Relaxed structures from a DFT study of Ta on W's site at the 1/2⟨111⟩ edge dislocation in W (Im-3m)

They can include metastable forms and reference structures, such as a clean host or a free molecule. Learned potentials proposed many of the starting structures, and made any amorphous part.

The defect in the dipole's cell (TaW608), relaxed in PBEsol with the first 428 atoms held:
609
Lattice="39.8148 0 0 0.4843 31.2347 -2.5757 0 0 7.7272" pbc="T T T"
W 19.298 15.622 -1.289
W 0.711 15.689 -1.291
W 3.355 15.82 -1.294
W 16.659 15.759 -1.286
W 6.01 15.929 -1.294
W 14.012 15.882 -1.284
W 8.679 15.984 -1.291
W 11.351 15.967 -1.287
W 0.592 20.234 -1.29
W 3.272 20.339 -1.292
W 16.762 20.297 -1.286
W 5.967 20.417 -1.292
W 11.377 20.444 -1.288
W 14.076 20.389 -1.286
W 8.672 20.455 -1.29
W 0.388 24.712 -1.285
W 3.152 24.807 -1.289
W 16.925 24.777 -1.291
W 5.909 24.88 -1.291
W 8.663 24.918 -1.29
W 11.415 24.911 -1.289
W 14.168 24.861 -1.289
W 37.164 28.962 -1.287
W 40.011 29.091 -1.287
W 3.028 29.21 -1.289
W 17.08 29.177 -1.29
W 5.849 29.31 -1.29
W 14.257 29.289 -1.29
W 8.653 29.368 -1.291
W 11.45 29.361 -1.29
W 5.374 9.097 -0.057
W 7.901 9.272 -0.063
W 0.574 0.068 -0.001
W 17.627 0.074 -0.002
W 3.426 0.197 -0.001
W 14.772 0.211 -0.003
W 6.273 0.311 -0.003
W 11.928 0.324 0
W 9.102 0.365 -0.002
W 26.237 4.12 -0.001
W 29.012 4.095 0
W 31.789 4.123 0.001
W 23.455 4.192 0
W 34.573 4.195 0
W 20.657 4.295 0.002
W 37.372 4.295 -0.003
W 0.37 4.408 -0.006
W 17.84 4.415 0.005
W 3.21 4.536 -0.01
W 14.991 4.553 0.006
W 6.105 4.687 -0.01
W 12.079 4.715 -0.001
W 9.093 4.819 0
W 23.569 8.638 -0.002
W 26.292 8.576 -0.002
W 29.019 8.553 -0.001
W 31.748 8.574 0.001
W 34.474 8.634 0.002
W 20.855 8.729 0.001
W 37.193 8.722 -0.002
W 18.154 8.838 0.008
W 39.901 8.827 -0.008
W 2.76 8.949 -0.023
W 15.489 8.968 0.026
W 10.375 9.293 0.041
W 37.052 13.234 0.002
W 21.007 13.252 -0.003
W 18.364 13.384 -0.001
W 39.701 13.363 0
W 2.523 13.502 -0.004
W 15.731 13.528 0.002
W 5.157 13.643 -0.005
W 7.801 13.742 -0.004
W 13.098 13.666 0.002
W 10.452 13.753 0
W 39.592 17.923 -0.003
W 2.43 18.047 -0.005
W 5.097 18.148 -0.005
W 15.82 18.071 0.002
W 7.779 18.21 -0.003
W 10.468 18.217 0
W 13.151 18.166 0.002
W 39.41 22.452 0.003
W 2.308 22.552 -0.002
W 5.031 22.632 -0.004
W 15.933 22.578 -0.001
W 7.758 22.681 -0.003
W 10.486 22.687 -0.001
W 13.212 22.651 0
W 39.164 26.873 0.003
W 2.158 26.983 0
W 16.072 27.02 -0.002
W 4.952 27.076 -0.002
W 7.733 27.134 -0.003
W 10.508 27.145 -0.002
W 13.285 27.104 -0.001
W 21.919 31.124 0
W 36.119 31.087 -0.002
W 38.972 31.217 -0.001
W 12.895 9.13 0.063
W 7.845 6.914 1.249
W 25.276 1.925 1.288
W 28.078 1.872 1.288
W 30.875 1.887 1.288
W 22.458 2.027 1.288
W 33.685 1.962 1.288
W 36.509 2.071 1.286
W 19.623 2.152 1.289
W 39.346 2.193 1.285
W 2.385 2.325 1.284
W 16.77 2.29 1.288
W 13.895 2.44 1.286
W 5.261 2.468 1.286
W 8.141 2.579 1.282
W 11.014 2.568 1.288
W 28.098 6.325 1.287
W 30.85 6.332 1.288
W 22.591 6.436 1.289
W 25.346 6.362 1.287
W 33.605 6.383 1.288
W 19.829 6.534 1.292
W 36.365 6.465 1.286
W 17.058 6.646 1.3
W 39.13 6.564 1.281
W 2.091 6.674 1.271
W 4.908 6.789 1.259
W 14.248 6.765 1.31
W 11.331 6.902 1.325
W 25.418 10.831 1.284
W 28.12 10.79 1.286
W 30.826 10.796 1.288
W 33.528 10.847 1.29
W 22.728 10.913 1.284
W 36.219 10.936 1.29
W 20.054 11.022 1.287
W 38.894 11.047 1.287
W 17.401 11.149 1.293
W 1.731 11.175 1.279
W 4.355 11.326 1.27
W 14.775 11.3 1.302
W 6.958 11.479 1.267
W 9.565 11.543 1.288
W 12.173 11.461 1.306
W 38.766 15.598 1.287
W 1.592 15.734 1.284
W 17.539 15.714 1.289
W 14.896 15.844 1.292
W 4.239 15.86 1.281
W 12.24 15.945 1.29
W 6.899 15.955 1.283
W 9.57 15.986 1.287
W 1.483 20.271 1.284
W 4.169 20.369 1.283
W 6.868 20.435 1.285
W 12.278 20.431 1.289
W 14.973 20.361 1.29
W 9.574 20.457 1.287
W 1.309 24.746 1.289
W 4.072 24.835 1.286
W 15.086 24.836 1.286
W 6.828 24.898 1.285
W 9.58 24.921 1.286
W 12.332 24.899 1.287
W 38.115 29.006 1.289
W 1.141 29.131 1.288
W 18.025 29.135 1.285
W 3.97 29.246 1.286
W 6.786 29.336 1.285
W 12.383 29.343 1.285
W 15.196 29.255 1.286
W 9.586 29.374 1.285
W 3.644 8.994 2.544
W 6.228 9.16 2.504
W 8.746 9.3 2.54
W 18.579 0.028 2.575
W 1.525 0.112 2.575
W 4.377 0.238 2.574
W 15.724 0.166 2.573
W 7.218 0.338 2.571
W 12.874 0.291 2.574
W 10.042 0.362 2.574
W 27.163 4.106 2.575
W 29.937 4.099 2.576
W 32.716 4.143 2.576
W 24.384 4.164 2.575
W 35.505 4.226 2.575
W 21.591 4.258 2.577
W 38.308 4.331 2.572
W 1.313 4.449 2.568
W 18.781 4.373 2.579
W 15.946 4.505 2.583
W 4.167 4.583 2.566
W 7.089 4.737 2.574
W 13.058 4.661 2.581
W 10.076 4.81 2.566
W 24.476 8.614 2.573
W 27.2 8.563 2.574
W 29.928 8.555 2.576
W 32.656 8.59 2.577
W 21.758 8.696 2.575
W 35.381 8.661 2.577
W 19.052 8.8 2.581
W 38.098 8.755 2.572
W 0.982 8.865 2.564
W 16.375 8.921 2.593
W 13.754 9.07 2.625
W 11.222 9.255 2.642
W 35.28 13.158 2.579
W 19.244 13.339 2.574
W 37.936 13.276 2.577
W 0.766 13.408 2.574
W 16.608 13.479 2.577
W 3.401 13.55 2.571
W 13.976 13.623 2.578
W 6.037 13.683 2.571
W 11.336 13.732 2.577
W 8.685 13.758 2.573
W 0.66 17.966 2.572
W 16.705 18.033 2.577
W 3.317 18.084 2.57
W 14.043 18.138 2.578
W 5.99 18.174 2.571
W 8.675 18.219 2.573
W 11.364 18.205 2.576
W 0.498 22.487 2.577
W 16.838 22.548 2.574
W 3.215 22.581 2.572
W 14.12 22.63 2.576
W 5.939 22.653 2.572
W 8.667 22.688 2.573
W 11.395 22.68 2.575
W 40.102 26.911 2.577
W 3.09 27.016 2.574
W 17.005 26.986 2.572
W 5.88 27.1 2.573
W 8.658 27.144 2.573
W 11.433 27.137 2.574
W 14.212 27.08 2.574
W 37.07 31.13 2.574
W 20.015 31.216 2.575
W 3.022 6.712 3.841
W 5.87 6.835 3.829
W 5.223 11.382 3.842
W 7.826 11.514 3.846
W 26.212 1.9 3.864
W 29.01 1.869 3.864
W 31.81 1.906 3.864
W 23.399 1.989 3.863
W 34.625 1.996 3.863
W 20.57 2.109 3.864
W 37.454 2.111 3.861
W 0.48 2.236 3.86
W 17.724 2.243 3.864
W 3.342 2.372 3.86
W 14.856 2.39 3.862
W 6.223 2.512 3.862
W 11.973 2.532 3.86
W 9.099 2.584 3.859
W 26.263 6.345 3.862
W 29.015 6.322 3.863
W 31.768 6.345 3.864
W 23.51 6.408 3.863
W 34.524 6.407 3.863
W 20.75 6.499 3.866
W 37.286 6.497 3.86
W 0.238 6.599 3.854
W 17.984 6.607 3.872
W 15.193 6.724 3.884
W 8.96 6.919 3.85
W 12.319 6.864 3.899
W 26.318 10.813 3.861
W 29.022 10.786 3.862
W 31.728 10.808 3.864
W 23.624 10.882 3.859
W 34.427 10.874 3.866
W 20.943 10.983 3.861
W 37.113 10.971 3.865
W 18.283 11.105 3.866
W 39.78 11.088 3.86
W 2.609 11.222 3.852
W 15.648 11.246 3.874
W 13.041 11.413 3.883
W 10.437 11.53 3.874
W 39.646 15.643 3.862
W 18.419 15.668 3.863
W 2.473 15.778 3.858
W 15.778 15.802 3.867
W 5.124 15.897 3.857
W 13.127 15.916 3.867
W 7.788 15.974 3.86
W 10.46 15.981 3.864
W 39.518 20.195 3.863
W 2.377 20.306 3.859
W 15.868 20.331 3.865
W 5.068 20.395 3.859
W 7.77 20.447 3.861
W 13.178 20.412 3.865
W 10.476 20.453 3.863
W 39.28 24.678 3.868
W 2.231 24.778 3.863
W 16.005 24.808 3.861
W 4.99 24.859 3.861
W 7.746 24.911 3.861
W 10.498 24.919 3.862
W 13.25 24.882 3.862
W 39.063 29.049 3.864
W 18.971 29.092 3.86
W 2.086 29.171 3.863
W 16.137 29.217 3.861
W 4.91 29.28 3.861
W 13.319 29.319 3.861
W 7.72 29.356 3.861
W 10.518 29.371 3.861
W 16.676 0.12 5.149
W 5.325 0.277 5.149
W 13.822 0.253 5.149
W 8.161 0.356 5.148
W 36.438 4.259 5.149
W 39.246 4.369 5.146
W 2.259 4.491 5.142
W 5.133 4.634 5.141
W 11.078 4.768 5.137
W 25.384 8.593 5.149
W 39.001 8.79 5.146
W 1.873 8.905 5.135
W 4.513 9.043 5.108
W 7.064 9.223 5.073
W 20.125 13.295 5.148
W 1.645 13.455 5.149
W 4.278 13.598 5.146
W 6.918 13.717 5.147
W 38.711 17.879 5.149
W 1.544 18.008 5.147
W 4.206 18.118 5.146
W 6.884 18.195 5.147
W 4.122 22.608 5.147
W 6.848 22.669 5.148
W 17.939 26.949 5.147
W 6.806 27.119 5.148
W 9.583 27.148 5.149
W 15.141 27.052 5.149
W 39.438 0.025 5.15
W 2.475 0.155 5.151
W 10.984 0.347 5.151
W 25.311 4.14 5.151
W 28.088 4.098 5.151
W 30.863 4.108 5.152
W 22.524 4.224 5.152
W 33.644 4.167 5.151
W 19.72 4.334 5.154
W 16.896 4.459 5.158
W 14.028 4.606 5.156
W 8.095 4.783 5.159
W 28.11 8.556 5.15
W 30.838 8.562 5.152
W 33.565 8.611 5.153
W 22.663 8.666 5.15
W 36.287 8.69 5.151
W 19.952 8.763 5.154
W 17.263 8.878 5.163
W 14.616 9.017 5.187
W 12.057 9.2 5.225
W 9.556 9.3 5.156
W 36.167 13.195 5.154
W 38.819 13.319 5.152
W 17.486 13.431 5.151
W 14.854 13.577 5.154
W 12.218 13.703 5.154
W 9.568 13.762 5.15
W 17.589 17.992 5.153
W 14.932 18.106 5.154
W 9.572 18.221 5.15
W 12.259 18.189 5.153
W 1.403 22.52 5.151
W 15.027 22.606 5.151
W 9.577 22.69 5.15
W 12.304 22.668 5.151
W 38.225 26.834 5.155
W 1.223 26.947 5.152
W 4.022 27.047 5.15
W 12.358 27.123 5.15
W 35.168 31.045 5.15
W 20.968 31.17 5.151
W 38.021 31.173 5.15
W 27.145 1.883 6.44
W 29.943 1.875 6.44
W 32.746 1.932 6.439
W 24.338 1.955 6.439
W 35.567 2.032 6.438
W 21.515 2.067 6.44
W 18.675 2.197 6.44
W 38.399 2.151 6.436
W 1.431 2.28 6.436
W 15.814 2.339 6.439
W 4.301 2.42 6.437
W 12.933 2.49 6.436
W 7.182 2.55 6.436
W 10.057 2.582 6.439
W 27.181 6.332 6.438
W 29.933 6.325 6.439
W 24.428 6.383 6.439
W 32.686 6.362 6.44
W 35.444 6.435 6.438
W 21.671 6.467 6.441
W 38.208 6.53 6.435
W 1.163 6.636 6.426
W 18.907 6.569 6.446
W 3.961 6.749 6.413
W 6.849 6.882 6.393
W 27.219 10.799 6.437
W 29.924 10.788 6.439
W 32.629 10.825 6.441
W 21.835 10.947 6.436
W 24.52 10.855 6.435
W 35.324 10.903 6.442
W 38.005 11.008 6.439
W 0.849 11.131 6.433
W 19.167 11.063 6.44
W 16.523 11.196 6.447
W 3.483 11.273 6.424
W 6.089 11.435 6.417
W 8.694 11.537 6.429
W 37.886 15.553 6.44
W 16.128 6.685 6.456
W 13.293 6.811 6.466
W 10.273 6.922 6.451
W 13.906 11.357 6.457
W 11.304 11.501 6.455
W 27.297 19.739 -1.304
W 29.907 19.705 -1.283
W 32.518 19.795 -1.268
W 24.696 19.891 -1.306
W 22.078 20.049 -1.298
W 35.12 19.963 -1.275
W 37.751 20.11 -1.284
W 19.431 20.181 -1.29
W 25.294 24.439 -1.317
W 28.278 24.364 -1.28
W 34.627 24.491 -1.264
W 22.465 24.559 -1.307
W 37.431 24.606 -1.277
W 19.688 24.673 -1.296
W 28.534 28.666 -1.289
W 31.41 28.69 -1.286
W 25.654 28.763 -1.286
W 34.29 28.817 -1.287
W 22.775 28.908 -1.29
W 19.918 29.048 -1.291
W 31.721 24.354 -1.242
W 26.558 22.053 -0.076
W 29.023 13.022 -0.002
W 31.712 13.046 0.001
W 23.664 13.137 -0.005
W 26.337 13.056 -0.004
W 34.39 13.122 0.003
W 26.383 17.545 -0.007
W 29.033 17.478 -0.001
W 31.682 17.52 0.002
W 34.322 17.637 0.002
W 23.746 17.67 -0.006
W 21.113 17.814 -0.002
W 36.954 17.784 0.001
W 18.473 17.949 0.001
W 29.069 21.955 -0.016
W 23.988 22.23 -0.036
W 34.095 22.192 0.044
W 36.728 22.335 0.016
W 21.337 22.366 -0.015
W 18.645 22.48 -0.004
W 27.493 26.499 0.012
W 30.485 26.458 -0.006
W 24.557 26.645 -0.008
W 33.452 26.599 0.008
W 36.333 26.749 0.007
W 21.695 26.786 -0.009
W 18.874 26.91 -0.005
W 27.609 30.901 -0.001
W 30.435 30.887 0.001
W 24.769 30.996 0.001
W 33.269 30.963 0.001
W 31.554 22.006 0.075
W 26.26 24.394 1.249
W 25.47 15.329 1.282
W 28.136 15.264 1.284
W 30.809 15.265 1.289
W 33.474 15.342 1.292
W 22.819 15.443 1.282
W 36.125 15.462 1.291
W 20.178 15.576 1.286
W 28.168 19.717 1.272
W 30.782 19.719 1.297
W 25.561 19.835 1.268
W 33.384 19.849 1.306
W 22.953 20 1.275
W 35.994 20.015 1.298
W 20.315 20.139 1.283
W 38.634 20.153 1.29
W 17.654 20.26 1.289
W 29.516 24.343 1.299
W 32.708 24.399 1.324
W 23.397 24.521 1.265
W 35.569 24.529 1.308
W 20.61 24.636 1.277
W 38.356 24.643 1.296
W 17.845 24.744 1.283
W 26.613 28.724 1.292
W 29.492 28.665 1.29
W 32.368 28.726 1.288
W 23.732 28.859 1.286
W 35.249 28.866 1.289
W 20.868 29.002 1.285
W 27.386 22.004 2.486
W 24.85 22.179 2.524
W 27.232 13.038 2.573
W 29.92 13.024 2.575
W 24.553 13.106 2.571
W 32.607 13.066 2.578
W 21.891 13.212 2.572
W 27.262 17.511 2.57
W 29.913 17.483 2.576
W 24.623 17.623 2.569
W 32.563 17.552 2.578
W 35.2 17.686 2.578
W 21.991 17.766 2.572
W 37.833 17.831 2.575
W 19.354 17.905 2.576
W 29.875 21.944 2.589
W 32.389 22.067 2.645
W 34.961 22.244 2.608
W 22.224 22.323 2.557
W 19.546 22.443 2.568
W 37.618 22.377 2.586
W 28.503 26.456 2.587
W 31.488 26.498 2.574
W 25.523 26.594 2.567
W 22.643 26.742 2.566
W 34.42 26.653 2.583
W 37.28 26.792 2.582
W 19.812 26.87 2.57
W 28.552 30.885 2.576
W 31.378 30.904 2.578
W 25.717 30.957 2.576
W 34.217 31.001 2.576
W 22.868 31.08 2.576
W 26.433 19.79 3.843
W 23.825 19.945 3.847
W 27.246 24.367 3.814
W 24.339 24.483 3.837
W 21.536 24.597 3.849
W 26.357 15.3 3.858
W 29.026 15.256 3.862
W 31.698 15.285 3.866
W 23.701 15.401 3.858
W 34.359 15.378 3.868
W 21.058 15.531 3.86
W 37.006 15.507 3.866
W 29.042 19.696 3.853
W 31.649 19.753 3.878
W 34.25 19.907 3.88
W 21.198 20.095 3.857
W 36.87 20.064 3.87
W 18.543 20.221 3.863
W 30.708 24.322 3.895
W 33.677 24.447 3.891
W 36.503 24.568 3.879
W 18.766 24.709 3.857
W 27.574 28.686 3.864
W 30.451 28.666 3.868
W 24.691 28.811 3.864
W 33.33 28.769 3.864
W 36.207 28.915 3.865
W 21.82 28.955 3.861
W 28.127 13.027 5.149
W 25.445 13.079 5.147
W 22.777 13.174 5.147
W 28.147 17.49 5.148
W 25.501 17.578 5.144
W 22.868 17.718 5.146
Ta 28.242 21.992 5.089
W 25.697 22.118 5.084
W 23.111 22.276 5.124
W 20.442 22.405 5.141
W 17.743 22.514 5.148
W 26.497 26.546 5.148
W 23.597 26.695 5.142
W 20.752 26.829 5.144
W 30.816 13.031 5.152
W 33.499 13.092 5.154
W 30.799 17.495 5.153
W 33.443 17.593 5.154
W 36.077 17.735 5.153
W 20.234 17.86 5.151
W 30.737 21.949 5.203
W 33.239 22.134 5.21
W 35.844 22.29 5.174
W 38.512 22.415 5.158
W 29.493 26.433 5.152
W 32.477 26.546 5.158
W 35.379 26.703 5.16
W 26.664 30.924 5.151
W 29.493 30.879 5.152
W 32.322 30.929 5.153
W 23.82 31.036 5.152
W 27.246 15.278 6.435
W 29.917 15.257 6.439
W 32.587 15.31 6.442
W 24.585 15.365 6.433
W 35.242 15.419 6.443
W 21.938 15.486 6.435
